Relaxed structures from a DFT study of these cases:
- an O vacancy with added F near the interface of amorphous Al2O3 on amorphous SiO2
- an O vacancy near the interface of amorphous Al2O3 on amorphous SiO2

They can include metastable forms and reference structures, such as a clean host or a free molecule. Learned potentials proposed many of the starting structures, and made any amorphous part.

A periodic cell (Al52FO147Si35, net moment 1 μB), relaxed in r2SCAN:
235
Lattice="11 0 0 0 11 0 0 0 24.3453" pbc="T T T"
Al 2.401 8.403 0.032
Al 5.356 0.986 0.137
Al 2.514 2.908 0.129
O 2.88 6.332 0.176
Si 7.144 7.406 0.231
O 4.21 8.678 0.337
O 1.065 1.945 0.362
Si 8.912 5.139 0.401
O 4.083 2.155 0.505
Al 6.01 4.803 0.575
O 2.416 10.278 0.594
Al 0.917 0.204 0.749
Al 10.531 2.798 0.836
O 7.663 4.336 1.129
O 9.446 1.532 1.16
O 6.085 6.532 1.161
Al 9.864 7.748 1.22
O 8.107 8.302 1.23
O 9.556 6.026 1.638
Al 3.87 9.968 1.62
O 5.147 0.178 1.739
O 1.875 7.986 1.682
O 2.648 3.716 1.75
Al 2.391 6.299 1.915
O 5.447 4.102 2.07
Al 4.177 2.947 2.178
O 10.926 3.538 2.39
O 0.637 10.851 2.493
Al 8.517 1.263 2.553
O 10.524 8.521 2.59
Al 7.416 9.094 2.805
O 7.504 10.835 2.771
O 1.194 5.535 2.95
Al 5.444 6.779 2.897
O 5.796 8.477 2.899
Al 1.268 9.175 2.87
Al 7.136 4.102 2.994
Al 10.325 5.14 2.991
O 7.096 2.266 3.097
Al 1.527 3.681 3.182
O 3.7 6.429 3.157
O 3.077 9.85 3.182
Al 5.937 0.857 3.261
O 4.429 1.987 3.628
O 8.767 4.365 3.692
Al 0.337 0.866 3.905
O 9.616 1.351 3.95
O 1.668 1.994 3.88
O 6.378 5.617 3.917
O 8.385 8.401 4.08
O 10.149 6.269 4.318
Al 10.196 7.998 4.322
O 2.784 4.065 4.413
O 0.973 8.547 4.511
Al 3.868 10.278 4.687
O 5.559 10.822 4.686
Al 3.031 5.757 4.751
Al 3.169 2.342 4.984
Al 9.117 5.19 5.341
Al 9.41 2.377 5.383
O 10.881 3.312 5.409
O 0.267 10.898 5.449
O 3.013 0.545 5.598
O 3.549 8.812 5.636
Al 6.21 5.944 5.747
O 4.397 5.711 5.816
Al 7.869 8.217 5.782
O 7.996 6.393 6.021
Al 1.863 8.325 5.973
O 8.372 3.639 6.067
O 1.976 6.575 6.087
O 6.087 7.746 6.085
O 7.976 10.035 6.15
Al 6.492 0.021 6.24
O 9.835 8.354 6.189
Al 9.714 10.414 6.411
Al 1.617 0.16 6.582
O 9.506 1.224 6.713
O 6.547 1.652 6.657
O 3.516 2.974 6.689
O 10.293 5.479 6.716
Al 4.724 8.497 6.903
Al 10.982 3.932 7.017
O 6.092 4.6 7.027
Al 7.099 3.168 7.16
Al 4.327 4.56 7.262
O 5.615 9.968 7.292
O 1.656 9.524 7.356
Al 9.799 6.905 7.607
O 1.262 1.456 7.711
O 1.537 4.243 7.704
Al 1.831 5.965 7.8
O 10.088 10.491 8.209
Al 10.498 1.331 8.282
Al 2.515 2.815 8.259
O 3.522 5.883 8.342
O 10.123 3.11 8.374
O 0.448 6.966 8.451
O 8.736 8.107 8.55
O 3.97 8.759 8.546
O 8.728 5.696 8.755
O 7.35 3.304 8.975
O 4.222 3.624 8.992
Al 2.392 9.382 9.012
Al 5.638 9.595 9.034
Al 8.827 9.729 9.104
Al 8.975 4.051 9.339
Al 7.673 6.959 9.381
O 7.272 10.379 9.425
O 4.993 0.125 9.736
O 6.18 7.925 9.661
Al 5.808 3.662 9.833
O 1.895 2.727 9.956
O 2.379 10.839 10.014
Al 3.683 5.342 10.133
O 10.806 1.028 10.175
O 1.726 5.458 10.213
Al 0.652 6.881 10.225
O 1.861 8.217 10.322
O 5.584 5.29 10.422
Al 6.566 0.682 10.532
Al 1.595 1.242 10.841
F 9.491 9.961 10.816
O 8.229 1.229 10.916
O 9.749 4.117 10.909
O 5.89 2.427 11.128
O 7.754 6.718 11.128
O 3.969 6.87 11.146
Al 3.977 10.8 11.14
Si 9.63 0.596 11.211
Al 5.825 6.967 11.242
O 10.285 7.335 11.156
Al 1.491 3.962 11.285
Si 2.887 7.976 11.641
O 3.289 4.142 11.709
O 3.635 9.316 11.948
O 5.764 10.925 11.967
O 3.079 0.994 12.091
Si 9.027 7.075 12.119
O 0.904 2.335 12.216
O 7.566 3.997 12.287
Si 9.152 4.293 12.407
Si 6.399 2.982 12.63
O 0.86 4.916 12.638
O 10.121 0.624 12.727
O 1.935 7.357 12.773
O 6.002 7.758 12.809
O 9.263 5.77 13.036
O 8.563 8.292 13.08
Si 3.664 4.031 13.305
Si 10.764 2.013 13.357
O 9.703 3.194 13.432
O 5.272 3.873 13.37
Si 6.064 0.253 13.525
O 6.837 1.696 13.519
Si 1.594 5.972 13.581
Si 3.219 1.113 13.728
Si 7.081 8.421 13.795
O 3.071 2.695 14.035
O 3.03 5.316 14.066
O 6.881 10.024 14.128
O 4.633 0.515 14.226
O 2.102 0.209 14.452
O 0.63 6.414 14.775
O 0.114 1.716 14.888
O 7.097 7.726 15.255
Si 1.051 0.62 15.618
Si 10.954 6.524 16.218
O 0.239 10.358 16.159
O 9.778 5.431 16.454
O 10.308 7.993 16.455
O 1.832 1.311 16.822
Si 6.875 7.843 16.848
O 5.391 7.3 17.203
O 1.127 6.291 17.291
Si 10.674 9.333 17.277
O 7.093 9.42 17.299
O 8.15 1.188 17.611
O 7.784 6.727 17.587
O 1.723 3.751 17.657
Si 8.831 5.518 17.777
O 3.204 8.337 17.904
O 8.182 4.015 17.976
Si 1.875 2.229 18.132
O 9.441 9.983 18.069
Si 7.957 10.59 18.084
Si 1.864 5.244 18.252
O 3.42 5.7 18.257
Si 4.22 7.122 18.272
O 0.712 8.976 18.445
Si 8.005 2.518 18.606
O 3.305 2.003 18.858
O 9.754 6.062 18.999
Si 2.207 8.992 18.989
O 0.747 1.734 19.209
O 6.518 2.28 19.241
O 2.619 10.511 19.251
O 7.276 10.758 19.555
O 1.122 5.217 19.703
O 4.734 7.271 19.819
Si 3.328 0.78 19.926
O 9.053 2.421 19.863
O 4.829 0.394 20.236
Si 6.332 0.943 20.163
Si 10.684 5.726 20.286
O 2.348 8.099 20.332
Si 0.796 1.391 20.813
Si 3.685 7.515 21.045
O 9.736 4.693 21.081
O 2.382 1.218 21.191
Si 9.58 3.124 21.243
O 10.97 0.09 21.268
O 0.012 6.827 21.385
O 0.072 2.593 21.606
O 6.64 1.324 21.67
O 3.395 6.185 21.9
O 4.323 8.627 22.025
O 9.927 8.962 22.133
O 8.556 2.837 22.454
Si 10.121 10.504 22.539
Si 0.033 7.867 22.608
O 8.693 0.224 22.737
Si 7.723 1.503 22.84
O 1.543 8.364 22.902
O 2.505 4.057 23.224
Si 3.441 5.356 23.286
Si 5.07 9.138 23.333
O 5.139 10.71 23.364
O 6.486 8.354 23.486
O 4.972 4.902 23.589
O 8.026 6.223 23.864
O 10.87 10.514 23.951
O 10.526 7.348 24.052
O 6.885 1.719 24.199
O 10.028 4.166 24.208

A periodic cell (Al52FO147Si35, charge -1), relaxed in r2SCAN:
235
Lattice="11 0 0 0 11 0 0 0 24.3453" pbc="T T T"
Si 7.284 7.432 0.14
Al 2.537 8.497 0.091
Al 5.408 0.958 0.191
Al 2.633 2.955 0.182
O 3.028 6.268 0.279
O 4.354 8.623 0.274
O 1.199 1.976 0.429
Si 9.002 5.162 0.424
O 4.183 2.179 0.561
Al 6.075 4.947 0.673
O 2.631 10.246 0.721
Al 1.164 0.217 0.796
Al 10.648 2.827 0.868
O 7.738 4.388 1.145
O 6.281 6.636 1.118
O 8.241 8.408 1.102
O 9.511 1.603 1.152
Al 9.966 7.78 1.218
O 9.659 6.062 1.659
O 2.045 7.989 1.728
O 5.228 0.179 1.788
O 2.758 3.759 1.806
Al 4.246 9.697 1.818
Al 2.581 6.328 2.009
O 5.526 4.155 2.123
Al 4.285 2.98 2.224
O 0.048 3.605 2.411
Al 8.545 1.322 2.514
O 0.782 10.886 2.52
O 10.664 8.563 2.563
Al 7.464 9.157 2.62
O 5.74 8.653 2.666
O 7.567 10.879 2.758
Al 1.436 9.209 2.887
Al 10.415 5.181 3.023
O 7.141 2.297 3.147
Al 7.164 4.157 3.053
O 1.348 5.587 3.078
Al 1.636 3.716 3.226
Al 5.974 0.873 3.304
O 3.81 6.556 3.346
O 3.219 9.782 3.277
Al 5.543 7.076 3.563
O 4.493 2.016 3.679
O 8.844 4.379 3.687
O 8.396 8.338 3.848
Al 0.384 0.904 3.903
O 9.662 1.374 3.895
O 1.726 2.026 3.922
O 6.457 5.563 4.087
O 10.174 6.308 4.343
Al 10.28 8.045 4.262
O 2.883 4.078 4.472
O 1.069 8.565 4.51
O 5.563 10.813 4.696
Al 3.001 5.788 4.807
Al 3.915 10.187 4.831
Al 3.21 2.323 5.014
O 6.044 7.78 5.246
Al 9.38 2.378 5.325
Al 9.065 5.227 5.31
O 10.873 3.259 5.42
O 0.27 10.927 5.422
Al 7.878 8.267 5.538
O 3.032 0.501 5.656
O 3.599 8.703 5.76
O 4.35 5.835 5.939
O 8.294 3.617 6.016
Al 6.221 6 5.999
Al 1.892 8.308 6.001
O 9.817 8.506 5.992
O 7.949 10.045 5.974
O 8.045 6.516 6.121
O 1.884 6.554 6.119
Al 9.686 10.382 6.323
Al 6.458 10.925 6.253
Al 1.585 0.143 6.577
O 9.446 1.201 6.645
O 6.475 1.537 6.743
O 3.438 2.961 6.724
O 10.202 5.415 6.721
Al 4.883 8.097 6.933
Al 10.877 3.865 7.024
O 5.986 4.45 6.978
Al 7.043 3.077 7.13
O 5.687 9.699 7.205
Al 4.24 4.571 7.296
O 1.581 9.507 7.348
Al 9.538 6.751 7.65
O 1.184 1.418 7.717
O 1.414 4.198 7.722
Al 1.661 5.922 7.795
Al 10.398 1.276 8.238
O 9.963 10.455 8.158
Al 2.42 2.802 8.262
O 9.988 3.051 8.363
O 3.342 5.852 8.368
O 0.267 6.914 8.43
O 8.539 8.062 8.456
O 3.894 8.766 8.537
O 8.501 5.639 8.71
O 7.242 3.239 8.961
O 4.112 3.615 9
Al 2.334 9.357 8.985
Al 5.505 9.593 8.97
Al 8.682 9.669 9.022
Al 7.185 6.946 9.051
Al 8.841 4.029 9.316
O 7.177 10.453 9.291
O 4.881 0.146 9.659
Al 5.71 3.667 9.8
O 1.787 2.71 9.95
O 6.034 8.136 9.891
O 2.277 10.82 9.98
O 10.702 0.979 10.145
Al 3.565 5.337 10.133
O 1.58 5.444 10.23
Al 0.525 6.876 10.187
O 1.759 8.19 10.279
Al 6.468 0.681 10.444
O 5.473 5.311 10.352
Al 1.484 1.216 10.807
F 9.339 9.937 10.754
O 8.12 1.222 10.893
O 9.673 4.088 10.864
O 7.595 6.676 10.959
O 5.77 2.411 11.082
O 10.15 7.338 11.076
Al 3.883 10.784 11.079
Si 9.509 0.557 11.166
O 3.861 6.837 11.168
Al 1.368 3.945 11.276
Al 5.743 6.988 11.262
Si 2.779 7.957 11.607
O 3.182 4.128 11.682
O 3.519 9.307 11.905
O 5.67 10.901 11.888
O 2.979 0.977 12.042
Si 8.839 7.049 11.95
O 0.793 2.3 12.193
O 7.47 3.951 12.212
Si 9.049 4.28 12.349
Si 6.3 2.947 12.576
O 10 0.598 12.687
O 0.764 4.876 12.662
O 1.813 7.347 12.739
O 9.118 5.775 12.924
O 5.893 7.635 12.899
O 8.424 8.273 12.945
Si 10.641 1.986 13.321
O 5.185 3.849 13.325
Si 3.578 4.022 13.268
O 9.596 3.186 13.392
Si 5.964 0.212 13.451
O 6.734 1.659 13.464
Si 1.51 5.961 13.56
Si 3.126 1.1 13.674
Si 7.011 8.375 13.776
O 2.987 2.68 13.996
O 2.957 5.312 14.031
O 6.765 9.982 14.073
O 4.535 0.482 14.157
O 2.007 0.211 14.416
O 0.585 6.412 14.783
O 10.996 1.687 14.856
O 7.163 7.748 15.265
Si 0.978 0.637 15.595
Si 10.973 6.53 16.249
O 0.209 10.372 16.187
O 9.813 5.431 16.522
O 10.333 7.997 16.511
O 1.781 1.355 16.771
Si 6.928 7.861 16.856
O 5.443 7.315 17.203
O 1.176 6.305 17.291
Si 10.704 9.34 17.326
O 7.149 9.441 17.307
O 7.829 6.752 17.623
O 8.214 1.205 17.671
O 1.768 3.765 17.657
Si 8.872 5.545 17.846
O 3.261 8.34 17.917
Si 1.901 2.233 18.104
O 8.228 4.04 18.051
O 9.482 9.977 18.143
Si 8.003 10.599 18.123
O 3.467 5.703 18.246
Si 1.908 5.256 18.256
Si 4.275 7.121 18.278
O 0.779 8.999 18.464
Si 8.071 2.535 18.672
O 3.349 1.97 18.784
Si 2.274 8.989 19.015
O 9.797 6.104 19.063
O 0.794 1.752 19.205
O 6.591 2.297 19.315
O 2.702 10.501 19.288
O 7.301 10.751 19.58
O 1.165 5.226 19.705
O 4.794 7.242 19.82
Si 3.39 0.804 19.917
O 9.127 2.439 19.917
Si 6.406 0.952 20.228
O 4.885 0.466 20.288
Si 10.748 5.747 20.336
O 2.42 8.077 20.342
Si 0.863 1.432 20.816
O 9.793 4.715 21.128
Si 3.772 7.524 21.069
O 2.452 1.281 21.168
O 0.053 0.127 21.274
Si 9.647 3.144 21.303
O 0.128 6.83 21.435
O 0.156 2.632 21.622
O 6.779 1.276 21.725
O 3.515 6.224 21.974
O 4.443 8.691 21.952
O 10.107 8.987 22.198
O 8.643 2.822 22.517
Si 10.282 10.534 22.595
Si 0.208 7.88 22.657
O 8.841 0.218 22.829
Si 7.833 1.472 22.925
O 1.726 8.371 22.928
O 2.63 4.064 23.241
Si 5.19 9.143 23.289
Si 3.573 5.363 23.352
O 6.623 8.373 23.373
O 5.238 10.715 23.372
O 5.099 4.892 23.628
O 8.243 6.274 23.818
O 0.106 10.587 23.96
O 10.735 7.377 24.108
O 10.132 4.19 24.244
O 6.971 1.65 24.268

A periodic cell (Al52FO147Si35, net moment 1 μB), relaxed in r2SCAN:
235
Lattice="11 0 0 0 11 0 0 0 24.3453" pbc="T T T"
Al 2.561 2.923 0.149
Al 2.46 8.427 0.061
Al 5.364 0.954 0.171
O 2.927 6.279 0.195
Si 7.192 7.381 0.203
O 4.28 8.593 0.305
O 1.135 1.94 0.413
Si 8.968 5.121 0.411
O 4.109 2.147 0.542
Al 6.063 4.785 0.571
O 2.562 10.223 0.681
Al 1.083 0.184 0.778
Al 10.585 2.782 0.858
O 7.713 4.32 1.135
O 9.45 1.56 1.161
O 6.15 6.516 1.164
Al 9.902 7.743 1.226
O 8.141 8.304 1.196
O 9.597 6.02 1.65
O 1.925 7.95 1.693
Al 4.089 9.772 1.74
O 5.185 0.165 1.774
O 2.688 3.752 1.769
Al 2.43 6.26 1.917
O 5.489 4.093 2.066
Al 4.208 2.955 2.199
O 10.972 3.548 2.408
O 0.724 10.847 2.508
Al 8.533 1.274 2.552
O 10.573 8.533 2.58
O 5.722 8.56 2.701
Al 7.412 9.114 2.736
O 7.528 10.844 2.776
Al 5.468 6.807 2.884
Al 1.344 9.162 2.876
Al 7.161 4.105 2.994
Al 10.355 5.139 3.014
O 1.239 5.544 3.013
O 7.12 2.269 3.133
Al 1.566 3.689 3.211
O 3.736 6.439 3.165
O 3.145 9.778 3.238
Al 5.95 0.863 3.285
O 4.459 2.002 3.653
O 8.788 4.366 3.697
Al 0.372 0.863 3.904
O 9.651 1.347 3.932
O 1.7 2.002 3.901
O 6.398 5.633 3.899
O 8.372 8.368 3.985
O 10.149 6.279 4.326
Al 10.217 8.008 4.298
O 2.838 4.076 4.43
O 1.002 8.541 4.511
O 5.564 10.809 4.691
Al 3.023 5.783 4.756
Al 3.89 10.229 4.758
Al 3.193 2.336 4.998
Al 9.102 5.2 5.342
Al 9.424 2.369 5.363
O 10.895 3.303 5.403
O 0.282 10.892 5.438
O 3.029 0.526 5.623
Al 6.207 5.984 5.732
O 6.08 7.822 5.715
Al 7.869 8.237 5.69
O 3.554 8.771 5.705
O 4.375 5.824 5.857
O 7.998 6.42 6.048
Al 1.863 8.318 5.989
O 8.375 3.62 6.055
O 1.937 6.566 6.096
O 9.824 8.396 6.123
O 7.987 10.046 6.067
Al 6.493 10.976 6.245
Al 9.717 10.387 6.388
Al 1.613 0.149 6.581
O 9.516 1.208 6.685
O 6.539 1.603 6.683
O 3.492 2.982 6.692
O 10.27 5.467 6.718
O 6.048 4.529 6.891
Al 4.813 8.331 6.892
Al 10.942 3.912 7.016
Al 7.08 3.142 7.125
Al 4.308 4.588 7.256
O 5.658 9.857 7.263
O 1.621 9.517 7.358
Al 9.701 6.861 7.628
O 1.248 1.438 7.711
O 1.491 4.225 7.703
Al 1.761 5.946 7.796
O 10.041 10.473 8.198
Al 10.476 1.309 8.267
Al 2.492 2.822 8.251
O 3.45 5.877 8.344
O 10.078 3.086 8.365
O 0.393 6.975 8.427
O 8.625 8.103 8.488
O 3.945 8.759 8.519
O 8.695 5.703 8.751
O 7.305 3.327 8.942
O 4.205 3.632 8.968
Al 2.383 9.373 8.999
Al 5.583 9.613 9.015
Al 8.757 9.709 9.071
Al 7.432 6.943 9.224
Al 8.937 4.062 9.318
O 7.238 10.457 9.341
O 4.943 0.151 9.701
Al 5.778 3.691 9.818
O 6.119 8.099 9.849
O 1.867 2.726 9.942
O 2.346 10.837 9.991
Al 3.638 5.361 10.132
O 10.774 1.012 10.156
O 1.663 5.462 10.198
Al 0.602 6.895 10.198
O 1.825 8.216 10.301
O 5.533 5.32 10.397
Al 6.531 0.7 10.488
Al 1.561 1.241 10.82
F 9.415 9.968 10.787
O 8.193 1.253 10.887
O 9.733 4.098 10.881
O 7.684 6.696 11.032
O 5.851 2.434 11.092
O 10.225 7.356 11.096
Al 3.946 10.805 11.118
Si 9.583 0.597 11.184
O 3.917 6.865 11.164
Al 1.44 3.966 11.267
Al 5.789 6.999 11.271
Si 2.839 7.981 11.632
O 3.246 4.149 11.681
O 3.591 9.323 11.926
O 5.734 10.926 11.925
Si 8.942 7.072 12.018
O 3.036 0.993 12.068
O 0.863 2.332 12.193
O 7.536 3.986 12.239
Si 9.12 4.297 12.37
Si 6.367 2.978 12.595
O 0.823 4.915 12.629
O 10.074 0.628 12.7
O 1.873 7.372 12.758
O 5.954 7.697 12.877
O 9.211 5.786 12.963
O 8.501 8.292 12.995
Si 10.72 2.015 13.335
O 5.24 3.873 13.331
Si 3.632 4.041 13.274
O 9.668 3.206 13.41
Si 6.032 0.245 13.487
O 6.803 1.69 13.481
Si 1.555 5.978 13.566
Si 3.186 1.121 13.704
Si 7.063 8.406 13.79
O 3.041 2.704 14.005
O 3.002 5.328 14.034
O 6.839 10.014 14.099
O 4.601 0.516 14.186
O 2.074 0.224 14.445
O 0.606 6.406 14.777
O 0.074 1.714 14.865
O 7.158 7.746 15.264
Si 1.021 0.635 15.61
Si 10.952 6.528 16.228
O 0.222 10.369 16.159
O 9.778 5.436 16.479
O 10.314 7.999 16.472
O 1.795 1.333 16.814
Si 6.899 7.856 16.852
O 5.408 7.316 17.184
O 1.135 6.299 17.291
Si 10.684 9.342 17.289
O 7.111 9.434 17.304
O 8.169 1.201 17.646
O 7.793 6.741 17.614
O 1.733 3.761 17.668
Si 8.836 5.529 17.806
O 3.228 8.352 17.906
O 8.187 4.027 18.009
Si 1.876 2.236 18.133
O 9.456 9.988 18.093
Si 7.973 10.597 18.101
O 3.433 5.712 18.24
Si 1.877 5.257 18.254
Si 4.241 7.13 18.258
O 0.738 8.992 18.445
Si 8.024 2.529 18.643
O 3.315 1.993 18.838
O 9.764 6.068 19.027
Si 2.231 8.997 18.997
O 0.758 1.752 19.226
O 6.545 2.286 19.294
O 2.644 10.511 19.281
O 7.281 10.749 19.567
O 1.143 5.238 19.71
O 4.76 7.261 19.805
Si 3.347 0.795 19.934
O 9.079 2.443 19.894
Si 6.36 0.938 20.199
O 4.845 0.427 20.273
Si 10.708 5.742 20.307
O 2.375 8.089 20.332
Si 0.817 1.409 20.829
Si 3.721 7.512 21.037
O 9.775 4.709 21.121
O 2.405 1.25 21.196
O 0.009 0.097 21.284
Si 9.597 3.141 21.28
O 0.039 6.857 21.391
O 0.084 2.594 21.641
O 6.707 1.267 21.706
O 3.446 6.191 21.913
O 4.37 8.643 21.989
O 9.98 8.987 22.201
O 8.559 2.859 22.483
Si 0.085 7.874 22.634
Si 10.2 10.53 22.591
O 8.783 0.26 22.83
Si 7.762 1.504 22.891
O 1.599 8.356 22.931
O 2.569 4.035 23.212
Si 3.496 5.343 23.289
Si 5.12 9.106 23.312
O 6.535 8.309 23.441
O 5.202 10.675 23.394
O 5.031 4.891 23.583
O 8.084 6.195 23.86
O 0.009 10.545 23.971
O 10.577 7.33 24.069
O 6.888 1.715 24.229
O 10.094 4.155 24.227

A periodic cell (Al52FO147Si35, net moment 1 μB), relaxed in r2SCAN:
235
Lattice="11 0 0 0 11 0 0 0 24.3453" pbc="T T T"
Al 2.403 8.398 0.035
Al 5.356 0.983 0.137
Al 2.51 2.904 0.139
O 2.882 6.333 0.189
Si 7.137 7.401 0.239
O 1.06 1.941 0.362
Si 8.904 5.135 0.405
O 4.211 8.679 0.353
O 4.08 2.147 0.51
Al 6.002 4.801 0.58
O 2.416 10.28 0.588
Al 0.913 0.199 0.739
Al 10.525 2.791 0.836
O 7.654 4.332 1.132
O 9.438 1.527 1.163
O 6.076 6.53 1.17
Al 9.858 7.743 1.228
O 8.101 8.297 1.239
O 9.548 6.021 1.641
Al 3.86 9.978 1.621
O 5.148 0.177 1.744
O 1.882 7.993 1.688
O 2.646 3.699 1.763
Al 2.389 6.306 1.927
O 5.44 4.094 2.073
Al 4.174 2.936 2.184
O 10.924 3.523 2.393
O 0.637 10.847 2.482
Al 8.513 1.262 2.559
O 10.53 8.512 2.596
Al 7.418 9.086 2.817
O 7.504 10.828 2.783
O 1.186 5.527 2.932
Al 5.436 6.772 2.907
O 5.801 8.464 2.929
Al 1.27 9.176 2.875
Al 7.132 4.1 2.998
Al 10.317 5.123 2.988
O 7.09 2.261 3.103
Al 1.523 3.683 3.191
O 3.691 6.43 3.177
O 3.078 9.863 3.189
Al 5.935 0.852 3.268
O 4.422 1.979 3.638
O 8.758 4.365 3.688
Al 0.338 0.866 3.889
O 9.619 1.353 3.949
O 1.664 1.996 3.89
O 6.365 5.606 3.917
O 8.395 8.382 4.075
O 10.174 6.242 4.322
Al 10.211 7.967 4.322
O 2.769 4.068 4.431
O 0.996 8.521 4.508
Al 3.87 10.287 4.697
O 5.563 10.823 4.697
Al 3.039 5.753 4.78
Al 3.16 2.335 4.997
Al 9.418 2.369 5.394
O 10.86 3.356 5.394
Al 9.145 5.171 5.355
O 0.284 10.876 5.405
O 2.998 0.534 5.612
O 3.591 8.797 5.623
O 4.411 5.709 5.825
Al 6.224 5.93 5.753
Al 7.891 8.197 5.783
O 8.001 6.375 5.987
Al 1.9 8.327 5.965
O 8.373 3.629 6.064
O 2.002 6.586 6.123
O 6.112 7.727 6.148
O 7.999 10.021 6.131
Al 6.522 0.016 6.241
O 9.847 8.32 6.161
Al 9.749 10.398 6.368
Al 1.584 0.158 6.597
O 6.558 1.649 6.65
O 9.507 1.196 6.693
O 3.529 2.963 6.69
O 10.296 5.494 6.746
Al 4.75 8.518 6.911
Al 10.988 3.935 7.023
O 6.104 4.586 7.013
Al 7.111 3.16 7.168
Al 4.344 4.549 7.277
O 1.733 9.513 7.338
O 5.649 9.975 7.303
Al 9.836 6.954 7.619
O 1.246 1.478 7.689
O 1.554 4.245 7.684
Al 1.849 5.956 7.845
O 10.302 10.386 8.071
Al 2.499 2.8 8.241
Al 10.421 1.287 8.333
O 3.551 5.887 8.342
O 10.114 3.126 8.355
O 0.479 6.991 8.459
O 3.999 8.752 8.541
O 8.8 8.215 8.552
O 8.728 5.768 8.753
O 7.358 3.329 8.973
O 4.261 3.628 8.98
Al 2.428 9.393 9.014
Al 5.682 9.591 9.046
Al 8.927 9.913 9.067
Al 8.977 4.096 9.309
Al 7.78 7.085 9.427
O 7.287 10.336 9.482
O 6.204 7.896 9.626
O 5.026 0.114 9.746
O 1.955 2.741 9.948
Al 5.827 3.658 9.854
O 2.438 10.854 9.992
Al 3.712 5.336 10.136
O 10.933 1.037 10.159
O 1.745 5.462 10.17
Al 0.675 6.892 10.239
O 1.886 8.226 10.315
O 5.598 5.283 10.437
Al 6.596 0.655 10.575
Al 1.636 1.256 10.841
F 9.576 9.89 10.81
O 9.733 4.156 10.88
Si 9.618 0.591 11.047
O 8.17 1.242 11.119
O 5.868 2.425 11.14
O 7.782 6.746 11.146
O 3.99 6.874 11.131
Al 4.004 10.813 11.147
Al 5.853 6.954 11.227
O 10.309 7.308 11.18
Al 1.51 3.967 11.274
Si 2.914 7.98 11.634
O 3.299 4.163 11.709
O 3.664 9.317 11.928
O 5.746 10.932 11.996
O 3.083 0.984 12.102
O 0.945 2.379 12.2
Si 9.053 7.071 12.152
O 7.554 4.003 12.273
Si 9.143 4.284 12.385
O 10.184 0.61 12.577
Si 6.395 2.982 12.636
O 0.862 4.964 12.587
O 1.963 7.372 12.769
O 6.021 7.775 12.784
O 9.26 5.749 13.048
O 8.587 8.28 13.119
Si 10.756 1.972 13.269
Si 3.67 4.035 13.307
O 9.706 3.167 13.375
O 5.276 3.898 13.367
Si 6.06 0.26 13.551
O 6.796 1.718 13.568
Si 1.595 5.985 13.565
Si 3.222 1.105 13.741
Si 7.088 8.428 13.792
O 3.091 2.691 14.035
O 3.015 5.31 14.069
O 6.892 10.028 14.134
O 4.623 0.49 14.254
O 2.103 0.2 14.458
O 0.071 1.663 14.813
O 0.623 6.425 14.757
O 7.067 7.723 15.248
Si 1.014 0.612 15.585
Si 10.95 6.523 16.203
O 0.227 10.344 16.151
O 9.782 5.423 16.449
O 10.292 7.984 16.453
O 1.762 1.333 16.796
Si 6.865 7.84 16.842
O 5.386 7.299 17.217
O 1.127 6.298 17.275
Si 10.663 9.326 17.272
O 7.086 9.416 17.296
O 8.143 1.185 17.609
O 7.779 6.722 17.573
O 1.705 3.76 17.652
Si 8.828 5.517 17.766
O 3.199 8.339 17.916
O 8.18 4.013 17.971
Si 1.844 2.233 18.111
O 9.433 9.979 18.069
Si 7.95 10.586 18.078
Si 1.854 5.252 18.245
O 3.412 5.702 18.263
Si 4.213 7.123 18.28
O 0.698 8.962 18.442
Si 7.998 2.516 18.599
O 3.282 1.993 18.82
O 9.744 6.065 18.995
Si 2.191 8.99 18.991
O 0.727 1.747 19.205
O 6.511 2.283 19.237
O 2.592 10.511 19.254
O 7.263 10.757 19.549
O 1.114 5.232 19.697
O 4.721 7.269 19.832
Si 3.312 0.786 19.904
O 9.043 2.419 19.86
O 4.813 0.402 20.218
Si 6.319 0.943 20.153
Si 10.674 5.731 20.281
O 2.335 8.104 20.342
Si 0.787 1.397 20.805
O 9.73 4.693 21.076
Si 3.669 7.513 21.052
O 2.377 1.238 21.175
Si 9.567 3.126 21.237
O 10.975 0.087 21.262
O -0.001 6.825 21.39
O 0.054 2.586 21.611
O 6.623 1.316 21.665
O 3.379 6.184 21.909
O 4.307 8.619 22.043
O 9.921 8.963 22.132
O 8.536 2.845 22.445
Si 10.118 10.506 22.529
Si 0.023 7.866 22.611
O 8.693 0.233 22.723
Si 7.712 1.505 22.827
O 1.533 8.356 22.913
O 2.496 4.058 23.24
Si 3.434 5.356 23.294
Si 5.065 9.134 23.341
O 5.135 10.705 23.37
O 6.481 8.35 23.494
O 4.965 4.899 23.596
O 8.015 6.218 23.87
O 10.862 10.515 23.945
O 10.51 7.35 24.056
O 6.882 1.717 24.193
O 10.018 4.16 24.213
